Relaxed point defects in MgK2Se2 (Ibam)

Each is one defect in a periodic cell, named by the atoms that it adds and removes. Nearby atoms may have rearranged, and its site needn't be the most stable one. Unless it was free, the lattice is the bulk crystal's, which may come from another functional.

One Se vacancy (K20Mg10Se19, charge -2), relaxed in r2SCAN+rVV10:
49
Lattice="3.5624 -6.5459 9.7604 3.5624 6.5459 9.7604 -10.6871 -6.5459 3.2535" pbc="T T T"
Mg 0.195 0.573 1.612
K -2.331 -1.925 3.135
K -6.409 -4.829 3.215
Mg -0.06 0.03 4.871
K -4.666 -1.902 6.44
Se -9.268 -7.841 6.528
Se -4.908 -5.163 6.471
K -1.13 -4.642 6.513
Se 1.382 1.415 6.545
Se -1.405 -1.419 6.559
K -8.083 -4.517 6.83
Mg -3.557 -6.582 8.122
Mg 0.02 -0.023 8.163
Se -5.72 -1.461 9.631
Se -5.057 -7.937 9.689
K -8.3 -8.48 9.759
Se -2.19 -5.19 9.793
K 1.069 -4.702 9.767
K -5.978 -4.65 9.767
K -2.482 -1.898 9.791
Se 1.429 -1.426 9.785
Se -1.326 1.426 9.788
K 2.412 1.969 9.77
Se 2.356 5.306 9.779
Mg -3.637 -6.649 11.375
Mg 0.027 -0.016 11.418
K -5.979 -8.93 12.997
Se -2.228 -8.062 12.991
Se -5.043 -5.23 12.983
K -1.299 -4.643 13.017
K 2.478 -2.105 12.989
K -4.91 -1.96 13.021
Se -1.461 -1.396 13.021
Se 1.5 1.337 13.02
K 4.731 1.967 13.033
Se 1.805 -5.277 13.184
Mg -3.645 -6.628 14.615
Mg 0.04 -0.031 14.618
Se -2.204 -5.158 16.174
K -2.497 -1.898 16.237
Se -5.048 -7.893 16.294
K 1.12 -4.63 16.272
Se 1.471 -1.404 16.286
Se 5.666 1.417 16.252
K 4.877 -1.822 16.419
Mg -3.583 -6.526 17.906
K -0.94 -4.58 19.145
K 2.588 -1.87 19.547
Mg -3.107 -6.096 21.235

One Se vacancy (K20Mg10Se19, charge -1, atomic moments summing to 0.4 μB), relaxed in r2SCAN+rVV10:
49
Lattice="3.5624 -6.5459 9.7604 3.5624 6.5459 9.7604 -10.6871 -6.5459 3.2535" pbc="T T T"
Mg 0.163 0.374 1.543
K -6.284 -4.775 3.226
K -2.361 -1.902 3.156
Mg -0.028 0.028 4.852
Se -9.251 -7.841 6.476
Se -4.948 -5.154 6.496
K -1.122 -4.638 6.506
K -4.66 -1.909 6.468
Se -1.399 -1.405 6.507
Se 1.391 1.417 6.529
K -8.151 -4.573 6.738
Mg -3.569 -6.572 8.131
Mg 0.002 -0.012 8.144
Se -5.041 -7.948 9.719
Se -5.68 -1.373 9.738
K -8.287 -8.447 9.751
Se -2.195 -5.184 9.799
K 1.055 -4.678 9.766
K -5.965 -4.607 9.788
K -2.446 -1.908 9.774
Se 1.405 -1.421 9.773
Se -1.38 1.402 9.775
K 2.398 1.928 9.774
Se 2.285 5.24 9.761
Mg -3.618 -6.64 11.392
Mg 0.006 -0.011 11.408
K -6.015 -8.814 13.012
Se -2.195 -8.042 13.004
Se -5.056 -5.257 13.008
K -1.221 -4.649 13.014
K -4.837 -2.003 13.014
K 2.471 -1.989 13.012
Se -1.458 -1.387 13.027
Se 1.464 1.36 13.019
K 4.727 1.959 13.035
Se 1.975 -5.201 13.072
Mg -3.616 -6.627 14.629
Mg 0.017 -0.008 14.634
Se -2.178 -5.169 16.196
K 1.14 -4.617 16.234
K -2.468 -1.906 16.242
Se -5.008 -7.928 16.317
Se 1.455 -1.387 16.279
Se 5.713 1.428 16.277
K 4.812 -1.835 16.386
Mg -3.559 -6.531 17.917
K -1.016 -4.603 19.251
K 2.519 -1.909 19.534
Mg -3.27 -6.226 21.265

One Mg vacancy (K20Mg9Se20, charge -2), relaxed in r2SCAN+rVV10:
49
Lattice="3.5624 -6.5459 9.7604 3.5624 6.5459 9.7604 -10.6871 -6.5459 3.2535" pbc="T T T"
K -2.016 -1.725 2.949
K -6.06 -4.523 3.236
Mg -0.003 -0.04 4.949
K -8.694 -4.856 6.184
K -4.65 -1.943 6.395
Se -5.089 -5.15 6.537
K -1.045 -4.604 6.557
Se -1.468 -1.406 6.61
Se 1.455 1.287 6.62
Se -9.249 -8.103 6.772
Mg -3.561 -6.479 8.133
Mg -0.014 -0.064 8.208
Se 2.128 4.991 9.494
Se -2.036 -5.149 9.73
K -6.076 -4.603 9.711
Se -5.65 -1.403 9.658
Se -4.949 -7.889 9.764
Se -1.422 1.393 9.8
K 2.422 1.854 9.766
K -8.247 -8.575 9.857
K -2.47 -1.941 9.872
Se 1.363 -1.468 9.884
K 1.574 -4.854 10.085
Mg -3.492 -6.486 11.358
Mg -0.047 0.011 11.457
Se -5.699 -11.551 12.725
K -6.008 -8.393 12.951
Se -2 -7.842 12.952
Se -4.945 -5.105 12.979
K -1.064 -4.525 13.033
Se 1.382 1.443 13.048
K 4.704 1.852 13.007
K 2.448 -1.852 13.076
Se -1.555 -1.297 13.075
Se 2.135 -5.008 13.306
K -5.109 -1.725 13.32
Mg -3.513 -6.536 14.568
Mg -0.067 0.061 14.671
Se -4.919 -8.017 16.145
Se -2.143 -5.15 16.226
K 4.689 -2.029 16.169
Se 5.671 1.288 16.153
K -2.491 -1.898 16.316
Se 1.392 -1.341 16.261
K 1.131 -4.625 16.355
Mg -3.544 -6.609 17.821
K -1.131 -4.623 19.433
K 2.494 -1.9 19.471
Mg -3.557 -6.583 21.077

One interstitial Se atom (K20Mg10Se21, charge -2), relaxed in r2SCAN+rVV10:
51
Lattice="3.5624 -6.5459 9.7604 3.5624 6.5459 9.7604 -10.6871 -6.5459 3.2535" pbc="T T T"
Se 1.107 -1.435 3.139
K -6.36 -4.822 3.204
K -2.647 -2.07 3.523
Mg 0.111 -0.065 5.001
Se -5.281 -5.374 6.388
K -8.472 -4.657 6.369
K -1.187 -4.698 6.351
Se -1.359 -1.436 6.634
Se 1.744 1.136 6.628
K -4.744 -2.181 6.66
Mg -3.674 -6.614 8.017
Mg 0.125 -0.044 8.199
Se -2.556 -4.785 9.284
K 0.722 -4.255 9.266
Se 2.382 4.743 9.496
Se -5.702 -1.306 9.743
Se -1.418 1.36 9.734
K -2.537 -1.758 9.804
K 2.785 1.706 9.807
K -7.988 -8.537 9.868
Se -4.695 -7.987 9.859
K -5.767 -4.646 9.892
Se 1.571 -1.309 9.878
Mg -2.74 -6.418 11.394
Mg 2.755 -6.423 11.401
Se 0.012 -6.309 11.402
Mg -0.008 0.045 11.388
Se -1.6 -1.29 12.904
K 4.718 1.92 12.95
Se -6.18 -11.582 13.044
K -5.716 -8.341 12.965
Se -4.529 -5.04 12.976
K 2.552 -1.743 12.968
Se 1.422 1.345 13.035
K -4.974 -1.803 13.057
Se -2.38 -8.336 13.274
Se 2.577 -4.757 13.512
K -0.698 -4.224 13.512
Mg -0.13 -0.042 14.575
Mg -3.406 -6.545 14.674
K 4.73 -2.217 16.098
Se 1.345 -1.444 16.136
K -2.713 -1.946 16.202
Se 5.589 1.375 16.159
Se -4.971 -7.865 16.277
Se -2.067 -5.133 16.371
K 1.158 -4.704 16.428
Mg -3.567 -6.521 17.894
K 2.657 -2.046 19.246
K -1.154 -4.629 19.58
Mg -3.727 -6.559 21.106

One interstitial K atom (K21Mg10Se20, charge +1), relaxed in r2SCAN+rVV10:
51
Lattice="3.5624 -6.5459 9.7604 3.5624 6.5459 9.7604 -10.6871 -6.5459 3.2535" pbc="T T T"
Mg 0.003 0.009 1.633
K -6.08 -4.639 3.246
K -2.188 -2.194 3.49
Mg 0.02 0.012 4.908
Se -9.293 -7.939 6.507
Se -4.97 -5.124 6.495
K -1.094 -4.71 6.509
K -8.231 -4.637 6.51
K -4.659 -1.909 6.538
Se -1.35 -1.445 6.537
Se 1.414 1.423 6.513
Mg -3.576 -6.535 8.098
Mg 0.025 0.006 8.144
K 1.378 -4.342 9.525
K -8.217 -8.425 9.724
Se -2.14 -5.132 9.722
Se 2.155 5.109 9.748
Se -4.946 -7.944 9.753
K -6.01 -4.634 9.752
K -2.478 -1.916 9.756
Se -5.719 -1.416 9.767
Se 1.534 -1.267 9.769
Se -1.516 1.27 9.755
K 2.522 1.906 9.76
K 0.002 -6.552 11.38
Mg -3.56 -6.54 11.375
Mg 0.002 0.007 11.383
Se -5.79 -11.662 13
K -5.931 -8.424 13.022
Se -2.145 -7.98 13.019
Se -4.895 -5.119 13.02
Se 2.139 -5.136 13.047
K -4.753 -1.879 13.002
K 2.485 -1.92 13.01
Se -1.527 -1.266 13.001
Se 1.519 1.272 13.011
K -1.376 -4.345 13.237
Mg -0.018 0.008 14.624
Mg -3.541 -6.568 14.658
K 4.666 -1.908 16.227
Se 1.361 -1.442 16.23
Se 5.718 1.391 16.233
Se -4.96 -7.965 16.254
Se -2.154 -5.152 16.292
K 1.098 -4.71 16.257
K -5.917 -4.647 16.257
K -2.459 -1.879 16.295
Mg -3.56 -6.585 17.89
K 2.189 -2.201 19.277
K -1.203 -4.65 19.522
Mg -3.578 -6.567 21.122

Se in place of one K atom (K19Mg10Se21, charge +1), loosely relaxed in r2SCAN+rVV10:
50
Lattice="3.5624 -6.5459 9.7604 3.5624 6.5459 9.7604 -10.6871 -6.5459 3.2535" pbc="T T T"
Mg -0.047 0.166 1.654
K -6.077 -4.601 3.309
K -2.359 -1.941 3.258
Mg 0.048 0.016 4.86
Se -9.266 -7.891 6.4
Se -4.872 -5.119 6.414
K -8.14 -4.714 6.483
K -1.111 -4.587 6.452
K -4.648 -1.885 6.545
Se -1.371 -1.367 6.523
Se 1.561 1.37 6.463
Mg 0.055 0.087 8
Mg -3.489 -6.514 8.064
Se -4.885 -8.053 9.481
K -5.898 -4.564 9.629
K -2.429 -1.856 9.747
Se 1.484 -1.406 9.746
K -8.047 -8.452 9.809
K 0.948 -4.681 9.781
Se -1.253 1.371 9.756
K 2.241 2.087 9.753
Se 2.186 5.278 9.759
Se -2.387 -5.099 9.938
Se -5.581 -1.206 9.917
Mg -3.701 -6.881 11.343
Mg 0.042 0.044 11.495
Se -6.781 -8.272 13.028
Se -2.059 -7.96 12.967
Se -5.577 -6.012 13.035
K -1.133 -4.701 13.015
K -4.762 -1.914 13.028
K 2.754 -1.938 12.976
Se -1.423 -1.388 12.987
Se 1.57 1.348 12.991
Se -5.915 -11.289 13.061
Se 2.08 -5.137 13.096
Mg 0.104 -0.038 14.611
Mg -3.65 -6.919 14.668
Se -2.336 -5.141 16.071
K 1.018 -4.553 16.23
K -2.429 -1.885 16.205
Se 1.581 -1.329 16.247
Se 5.673 1.449 16.241
K -5.883 -4.658 16.309
K 4.794 -1.913 16.322
Se -4.738 -8.154 16.545
Mg -3.485 -6.484 17.956
K 2.468 -1.878 19.476
K -1.008 -4.588 19.603
Mg -3.579 -6.338 21.169

Se in place of one K atom (K19Mg10Se21, charge +3), loosely relaxed in r2SCAN+rVV10:
50
Lattice="3.5624 -6.5459 9.7604 3.5624 6.5459 9.7604 -10.6871 -6.5459 3.2535" pbc="T T T"
Mg -0.055 0.215 1.597
K -6.143 -4.604 3.337
K -2.289 -1.969 3.259
Mg 0.068 0.056 4.798
K 2.248 -2.07 6.194
Se -9.251 -7.825 6.292
Se 1.574 1.408 6.395
Se -5.03 -5.216 6.512
K -1.163 -4.666 6.5
K -8.206 -4.619 6.487
K -4.593 -1.933 6.548
Se -1.209 -1.444 6.531
Mg 0.197 0.079 7.967
Mg -3.541 -6.392 8.107
Se 2.049 -1.42 9.566
K 0.997 -4.606 9.733
K -5.975 -4.433 9.744
K -2.419 -1.832 9.728
Se -1.109 1.346 9.722
Se 2.262 5.304 9.706
K 2.316 2.093 9.776
Se -2.379 -5.139 9.914
Se -5.556 -1.167 9.856
Se -5.409 -8.117 10.347
Mg -3.552 -6.665 11.541
Mg 0.003 0.128 11.579
Se -6.257 -8.285 12.65
Se -5.967 -11.086 12.903
Se -1.406 -1.433 12.933
Se -2.015 -7.966 13.038
K -4.834 -2.132 12.959
K 2.61 -1.974 12.997
K 4.745 1.884 13.033
Se -5.338 -5.638 13.087
Se 2.074 -5.139 13.051
K -1.093 -4.681 13.098
Se 1.533 1.272 13.147
Mg -3.585 -6.804 14.709
Mg -0.002 -0.129 14.695
K -2.487 -1.948 16.128
Se -2.247 -5.153 16.187
K 1.076 -4.771 16.203
Se 5.557 1.35 16.2
K 4.607 -1.91 16.289
Se -4.911 -8.062 16.412
Se 1.201 -1.564 16.509
Mg -3.551 -6.531 17.923
K -0.911 -4.621 19.364
K 2.612 -1.852 19.587
Mg -3.586 -6.333 21.068

Se in place of one K atom (K19Mg10Se21, charge -1), loosely relaxed in r2SCAN+rVV10:
50
Lattice="3.5624 -6.5459 9.7604 3.5624 6.5459 9.7604 -10.6871 -6.5459 3.2535" pbc="T T T"
Mg -0.018 0 1.609
K -2.384 -1.922 3.249
K -6.036 -4.608 3.283
Mg 0.005 -0.109 4.878
K -1.031 -4.608 6.427
Se -9.378 -8.085 6.456
Se -5.042 -5.263 6.479
K -8.297 -4.712 6.471
Se -1.535 -1.4 6.491
Se 1.371 1.33 6.488
K -4.734 -2.044 6.558
Mg -3.48 -6.526 8.05
Mg -0.079 -0.052 8.086
Se -4.748 -8.073 9.586
Se -1.456 1.366 9.747
Se 2.012 5.29 9.723
Se -2.17 -5.159 9.778
K 1.097 -4.651 9.752
K -2.482 -1.954 9.758
Se -5.715 -1.456 9.836
Se 1.232 -1.476 9.76
K 1.91 2.179 9.756
K -6.052 -4.797 9.91
K -7.827 -8.432 10.28
Mg -3.556 -6.748 11.378
Mg -0.091 -0.049 11.42
K 2.822 -1.892 12.54
K 4.613 1.699 12.841
Se -5.707 -11.72 13.026
Se -1.988 -7.978 12.976
Se -6.831 -6.739 13.021
Se -4.769 -5.156 13.021
Se 2.197 -5.141 13.031
K -1.079 -4.701 12.991
K -4.726 -1.889 13.027
Se -1.498 -1.454 13.025
Se 1.322 1.384 12.995
Mg -3.499 -6.749 14.627
Mg 0.003 -0.094 14.613
Se -2.048 -5.233 16.212
K 1.177 -4.553 16.197
K 4.776 -1.928 16.188
Se 1.582 -1.32 16.188
Se 5.79 1.456 16.215
K -2.53 -2 16.324
Se -4.747 -8.062 16.384
Mg -3.454 -6.527 17.912
K 2.36 -1.927 19.442
K -1.109 -4.689 19.589
Mg -3.566 -6.508 21.149

Se in place of one K atom (K19Mg10Se21, charge -3), loosely relaxed in r2SCAN+rVV10:
50
Lattice="3.5624 -6.5459 9.7604 3.5624 6.5459 9.7604 -10.6871 -6.5459 3.2535" pbc="T T T"
Mg -0.079 -0.17 1.735
K -6.217 -4.506 3.274
K -2.463 -2.052 3.279
Mg -0.044 0.007 4.964
Se -4.813 -4.976 6.303
K -4.857 -1.709 6.439
K -8.244 -4.707 6.506
K -1.001 -4.419 6.473
Se -1.671 -1.205 6.498
Se 1.48 1.323 6.575
Se -9.328 -8.015 6.679
Mg -3.376 -6.386 7.932
Mg -0.21 0.135 8.136
Se -4.893 -7.845 9.26
Se -2.069 -5.102 9.648
K -5.723 -4.531 9.704
Se 0.865 -1.497 9.709
K 2.916 1.196 9.694
K 1.192 -4.668 9.842
K -2.432 -1.928 9.786
Se -1.61 1.556 9.775
Se 2.123 4.947 9.825
Se -5.596 -1.315 9.88
K -7.935 -8.405 10.286
Mg -0.128 0.136 11.348
Mg -4.136 -7.05 11.54
K 2.861 -1.986 12.309
Se 1.642 1.302 12.825
Se -5.971 -8.275 12.875
Se -2.051 -7.918 12.95
Se -4.609 -4.881 12.979
K -1.373 -4.703 12.981
Se -1.483 -1.247 13.033
Se 2.103 -5.184 13.054
K -4.648 -1.834 13.074
Se -5.748 -11.94 13.206
Mg -4.176 -7.143 14.33
Mg 0.164 0.038 14.497
K -2.478 -1.832 16.136
Se 1.621 -1.268 16.108
K -5.703 -4.655 16.246
Se -2.237 -5.04 16.345
K 0.913 -4.452 16.264
K 4.736 -1.987 16.35
Se 5.759 1.404 16.431
Se -4.79 -8.054 16.629
Mg -3.441 -6.447 18.033
K 2.374 -1.769 19.516
K -1.35 -4.369 19.861
Mg -3.58 -6.66 21.288

Se in place of one K atom (K19Mg10Se21, charge +2, atomic moments summing to 0.6 μB), relaxed in r2SCAN+rVV10:
50
Lattice="3.5624 -6.5459 9.7604 3.5624 6.5459 9.7604 -10.6871 -6.5459 3.2535" pbc="T T T"
Mg -0.051 0.179 1.648
K -6.127 -4.603 3.301
K -2.352 -1.97 3.26
Mg 0.081 0.007 4.846
Se -9.229 -7.853 6.354
Se -4.891 -5.101 6.427
K -8.13 -4.684 6.501
K -1.163 -4.591 6.484
K -4.634 -1.867 6.526
Se -1.316 -1.386 6.527
Se 1.597 1.355 6.45
Mg 0.106 0.079 7.995
Mg -3.532 -6.46 8.099
Se -4.886 -8.059 9.549
K -8.087 -8.5 9.719
K -5.902 -4.534 9.671
K -2.446 -1.84 9.743
Se 1.627 -1.439 9.743
Se -1.192 1.356 9.75
K 0.934 -4.678 9.78
K 2.264 2.074 9.768
Se 2.217 5.279 9.757
Se -2.372 -5.088 9.929
Se -5.608 -1.187 9.906
Mg -3.663 -6.82 11.387
Mg 0.06 0.037 11.507
Se -6.045 -11.11 13.023
Se -6.666 -8.324 12.978
Se -2.05 -7.958 12.993
Se -5.495 -5.879 13.027
K -1.132 -4.691 13.032
K -4.825 -2.169 13.005
K 2.698 -1.97 13.006
Se -1.432 -1.39 12.97
Se 1.59 1.295 13.034
Se 2.081 -5.157 13.105
Mg 0.054 -0.037 14.62
Mg -3.637 -6.849 14.66
Se -2.309 -5.132 16.119
K 1.042 -4.627 16.226
K -2.426 -1.878 16.194
Se 5.597 1.415 16.231
K -5.899 -4.63 16.298
K 4.759 -1.942 16.33
Se 1.483 -1.367 16.31
Se -4.8 -8.111 16.5
Mg -3.519 -6.464 17.949
K -0.963 -4.62 19.51
K 2.491 -1.869 19.523
Mg -3.614 -6.329 21.145

Se in place of one Mg atom (K20Mg9Se21, charge +2), loosely relaxed in r2SCAN+rVV10:
50
Lattice="3.5624 -6.5459 9.7604 3.5624 6.5459 9.7604 -10.6871 -6.5459 3.2535" pbc="T T T"
Se 0.005 0 1.627
K -5.909 -4.61 3.26
K -2.512 -1.968 3.338
Mg 0.014 0.006 4.984
Se -9.282 -7.916 6.492
Se -4.978 -5.162 6.502
K -1.173 -4.637 6.497
K -4.702 -1.925 6.521
Se -1.42 -1.385 6.489
Se 1.447 1.396 6.502
K -8.157 -4.575 6.584
Mg -3.563 -6.552 8.132
Mg 0.007 -0.004 8.148
K 1.033 -4.578 9.677
K -2.422 -1.926 9.743
Se -4.973 -7.961 9.77
Se -2.15 -5.16 9.762
K -5.954 -4.634 9.767
Se -5.698 -1.38 9.772
Se 1.438 -1.395 9.762
Se -1.408 1.39 9.757
K 2.453 1.846 9.769
Se 2.167 5.173 9.77
K -8.185 -8.471 9.876
Mg -3.569 -6.547 11.391
Mg -0.004 -0.006 11.382
K -4.61 -1.97 12.92
Se -5.743 -11.709 13.02
K -5.989 -8.387 13.036
Se -2.143 -7.934 13.018
Se -4.992 -5.152 13.026
Se 2.18 -5.169 13
K -1.215 -4.612 13.003
K 2.425 -1.844 12.993
Se -1.415 -1.392 13.007
Se 1.426 1.395 12.998
K 4.671 1.846 13.002
Mg -3.559 -6.55 14.641
Mg 0.007 -0.001 14.635
K 4.624 -1.919 16.148
Se -4.998 -7.939 16.262
Se -2.155 -5.153 16.266
K -2.334 -1.934 16.254
Se 1.413 -1.412 16.256
Se 5.674 1.391 16.266
K 1.084 -4.623 16.376
Mg -3.566 -6.548 17.876
K -1.08 -4.625 19.41
K 2.337 -1.936 19.533
Mg -3.575 -6.539 21.037

Se in place of one Mg atom (K20Mg9Se21, charge -2), relaxed in r2SCAN+rVV10:
50
Lattice="3.5624 -6.5459 9.7604 3.5624 6.5459 9.7604 -10.6871 -6.5459 3.2535" pbc="T T T"
K -1.953 -1.783 2.866
K -5.816 -4.527 3.239
Mg -0.021 -0.011 4.861
K -4.628 -1.89 6.413
Se -4.891 -5.129 6.496
K -8.103 -4.897 6.496
K -1.149 -4.593 6.464
Se 1.457 1.322 6.521
K 2.412 -2.004 6.604
Se -1.455 -1.395 6.578
Se -9.23 -8.137 6.798
Mg -3.569 -6.564 8.134
Mg -0.003 -0.032 8.142
Se 2.111 4.945 9.441
Se -5.013 -7.943 9.744
K 0.978 -4.881 9.717
Se -5.624 -1.379 9.69
K 2.416 1.807 9.727
Se -2.238 -5.136 9.77
K -5.979 -4.572 9.792
K -2.457 -1.896 9.831
Se 1.33 -1.487 9.785
Se -1.382 1.399 9.785
Mg -3.595 -6.601 11.395
Se 3.531 -4.895 11.412
Mg -0.011 -0.048 11.412
Se -5.342 -11.697 12.657
K 2.499 -2.091 12.942
Se -2.036 -7.878 12.969
Se -5.005 -5.203 13.03
K -1.327 -4.528 13.02
Se 1.439 1.356 13.002
K 4.721 1.807 13.048
K -6.074 -8.635 13.102
Se -1.526 -1.326 13.051
Se 1.75 -5.152 13.407
K -5.127 -1.801 13.365
Mg -3.551 -6.61 14.615
Mg 0.024 -0.047 14.632
Se -4.886 -8.047 16.247
Se -2.182 -5.155 16.238
K 4.69 -2.005 16.152
Se 5.679 1.313 16.243
K -2.478 -1.927 16.294
Se 1.431 -1.404 16.283
K 1.076 -4.637 16.43
Mg -3.542 -6.596 17.884
K -1.09 -4.628 19.385
K 2.485 -1.918 19.495
Mg -3.528 -6.567 21.161

Se in place of one Mg atom (K20Mg9Se21, charge +1, atomic moments summing to 0.6 μB), relaxed in r2SCAN+rVV10:
50
Lattice="3.5624 -6.5459 9.7604 3.5624 6.5459 9.7604 -10.6871 -6.5459 3.2535" pbc="T T T"
Se 0.263 0.355 1.824
K -2.345 -1.898 3.141
K -5.924 -4.566 3.249
Mg -0.002 0.019 4.989
Se -9.319 -7.97 6.536
Se -4.962 -5.151 6.525
K -1.17 -4.641 6.499
K -4.65 -1.911 6.466
Se -1.413 -1.401 6.5
Se 1.473 1.356 6.532
K -8.102 -4.563 6.655
Mg -3.562 -6.571 8.137
Mg 0.007 -0.031 8.16
K 1.103 -4.725 9.743
Se -5.686 -1.389 9.715
Se -1.415 1.383 9.749
Se 2.152 5.096 9.663
Se -4.976 -7.971 9.771
Se -2.145 -5.172 9.753
K -5.932 -4.631 9.794
K -2.433 -1.938 9.759
Se 1.388 -1.454 9.795
K 2.427 1.86 9.769
K -8.21 -8.504 9.873
Mg -3.544 -6.576 11.384
Mg -0.035 -0.017 11.394
Se -5.682 -11.652 12.849
K -6.021 -8.395 13.024
Se -2.07 -7.904 13.008
Se -4.981 -5.174 13.008
K -1.251 -4.559 12.999
K -4.788 -1.942 12.972
K 2.425 -1.855 13.015
Se -1.512 -1.344 13.023
Se 1.39 1.393 13.005
K 4.651 1.819 12.987
Se 2.055 -5.126 13.125
Mg -3.544 -6.564 14.621
Mg -0.026 -0.002 14.637
Se -4.999 -7.951 16.231
Se -2.167 -5.145 16.249
K 4.63 -1.947 16.201
Se 1.39 -1.422 16.243
Se 5.664 1.37 16.223
K -2.4 -1.919 16.264
K 1.071 -4.636 16.377
Mg -3.572 -6.561 17.858
K -1.101 -4.645 19.408
K 2.426 -1.933 19.506
Mg -3.608 -6.595 21.051

K in place of one Se atom (K21Mg10Se19, charge +1), relaxed in r2SCAN+rVV10:
50
Lattice="3.5624 -6.5459 9.7604 3.5624 6.5459 9.7604 -10.6871 -6.5459 3.2535" pbc="T T T"
Mg 0.095 0.203 1.462
K -2.23 -1.841 3.176
K -5.144 -4.182 3.471
Mg -0.01 0.071 4.842
Se -9.309 -7.87 6.442
Se -4.926 -5.117 6.527
K -1.222 -4.61 6.544
K 2.317 -1.9 6.507
Se -1.462 -1.344 6.451
Se 1.361 1.417 6.549
K -4.709 -1.808 6.58
K -8.165 -4.671 6.659
Mg -0.078 0.006 8.137
Mg -3.627 -6.572 8.188
K -2.368 -2.01 9.665
Se -5.135 -7.89 9.783
Se -2.275 -5.161 9.829
K 0.945 -4.716 9.789
K -6.029 -4.537 9.8
Se 1.273 -1.484 9.751
K 2.247 1.854 9.793
Se 2.142 5.114 9.76
Se -5.575 -1.175 9.887
Se -1.473 1.381 9.866
Mg -3.684 -6.579 11.433
Mg -0.036 -0.116 11.434
K -3.806 0.522 12.046
Se 2.171 -5.082 12.947
K -6.154 -8.725 13.005
Se -2.057 -7.76 13.018
K -1.112 -4.603 13.015
K 2.554 -1.898 13.039
Se -5.292 -5.462 13.075
K -5.096 -2.364 13.131
Se -1.54 -1.398 13.087
Se 1.442 1.279 13.052
K 4.682 1.907 13.089
Mg -3.652 -6.608 14.659
Mg 0.006 -0.111 14.71
K 1.095 -4.644 16.129
Se -2.284 -5.091 16.206
K 4.657 -1.886 16.343
K -2.548 -1.844 16.268
Se 5.628 1.412 16.295
Se -4.887 -8.037 16.381
Se 1.378 -1.453 16.362
Mg -3.577 -6.506 17.96
K -1.103 -4.391 19.052
K 2.433 -1.881 19.543
Mg -3.608 -6.387 21.257

K in place of one Se atom (K21Mg10Se19, charge +3), relaxed in r2SCAN+rVV10:
50
Lattice="3.5624 -6.5459 9.7604 3.5624 6.5459 9.7604 -10.6871 -6.5459 3.2535" pbc="T T T"
Mg -0.254 -0.465 1.789
K -2.705 -2.135 3.505
Mg 0.105 0.002 4.816
Se -9.09 -7.852 6.389
Se -1.36 -1.374 6.426
Se -4.919 -5.138 6.544
K 2.299 -1.888 6.479
Se 1.447 1.413 6.475
K -1.245 -4.649 6.625
K -8.111 -4.572 6.691
K -4.691 -1.895 6.668
Mg 0.018 0.029 8.113
Mg -3.709 -6.589 8.258
Se 1.341 -1.551 9.707
Se 2.086 4.988 9.726
K 0.882 -4.744 9.786
K -2.239 -1.931 9.779
K 2.38 1.811 9.799
Se -5.21 -7.939 9.903
Se -2.309 -5.203 9.873
K -5.932 -4.423 9.877
Se -1.173 1.439 9.872
Se -5.316 -0.836 9.992
K -5.668 -10.734 11.386
Mg 0.112 -0.112 11.438
Mg -3.711 -6.61 11.501
Se 2.23 -5.206 12.813
K -1.217 -4.702 12.976
K -4.505 -2.051 13.025
Se -2.393 -8.128 13.093
Se -5.019 -5.134 13.142
K 2.368 -2.01 13.098
Se -1.339 -1.47 13.057
Se 1.533 1.223 13.133
K -2.071 1.815 13.063
K 4.689 1.975 13.102
K -6.25 -8.019 13.434
Mg -3.593 -6.582 14.741
Mg 0.035 -0.117 14.753
K 1.19 -4.793 15.828
Se -2.094 -5.144 16.179
K 4.296 -1.997 16.164
K -2.402 -1.924 16.243
Se -4.926 -7.879 16.532
Se 1.172 -1.636 16.488
Se 5.696 1.402 16.45
Mg -3.43 -6.337 17.975
K -0.295 -4.073 18.49
K 2.411 -1.857 19.673
Mg -3.896 -7.034 20.882

K in place of one Se atom (K21Mg10Se19, charge -1, atomic moments summing to 0.8 μB), relaxed in r2SCAN+rVV10:
50
Lattice="3.5624 -6.5459 9.7604 3.5624 6.5459 9.7604 -10.6871 -6.5459 3.2535" pbc="T T T"
Mg -0.023 0.449 1.487
K -5.271 -4.119 3.028
K -2.25 -1.842 3.158
Mg 0.004 0.051 4.816
Se -9.247 -7.777 6.362
Se -5.031 -5.215 6.399
Se -1.403 -1.435 6.428
K -1.16 -4.648 6.474
K -4.71 -1.899 6.483
Se 1.408 1.366 6.527
K -8.191 -4.273 6.878
Mg -3.606 -6.567 8.066
Mg 0.002 -0.11 8.088
K -8.221 -8.436 9.749
Se -4.958 -8.011 9.686
Se -2.348 -5.071 9.715
K -5.989 -4.72 9.741
K 0.899 -4.707 9.74
Se -5.872 -1.473 9.714
Se 1.404 -1.5 9.723
Se -1.334 1.359 9.691
K 2.25 1.871 9.735
K -2.604 -1.834 9.777
Se 2.036 5.136 9.783
Mg 0.001 -0.118 11.33
Mg -3.628 -6.596 11.373
K -5.339 -2.303 12.892
K 2.472 -1.99 12.938
K -5.953 -8.982 13.011
Se -1.954 -7.635 12.99
Se -5.226 -5.417 12.982
K -1.178 -4.554 13.017
Se -1.473 -1.419 12.973
Se 1.414 1.328 12.969
K 4.65 2.001 13.038
Se 1.958 -5.156 13.123
K -3.885 0.459 13.895
Mg -3.633 -6.567 14.629
Mg 0.001 -0.079 14.592
Se 1.445 -1.393 16.237
Se -5.119 -7.739 16.327
Se -2.17 -5.167 16.255
K 1.127 -4.642 16.259
K -2.458 -2.001 16.302
Se 5.662 1.471 16.313
K 4.777 -1.851 16.375
Mg -3.626 -6.468 17.94
K 2.378 -1.88 19.445
K -1.013 -4.699 19.459
Mg -3.447 -6.293 21.329
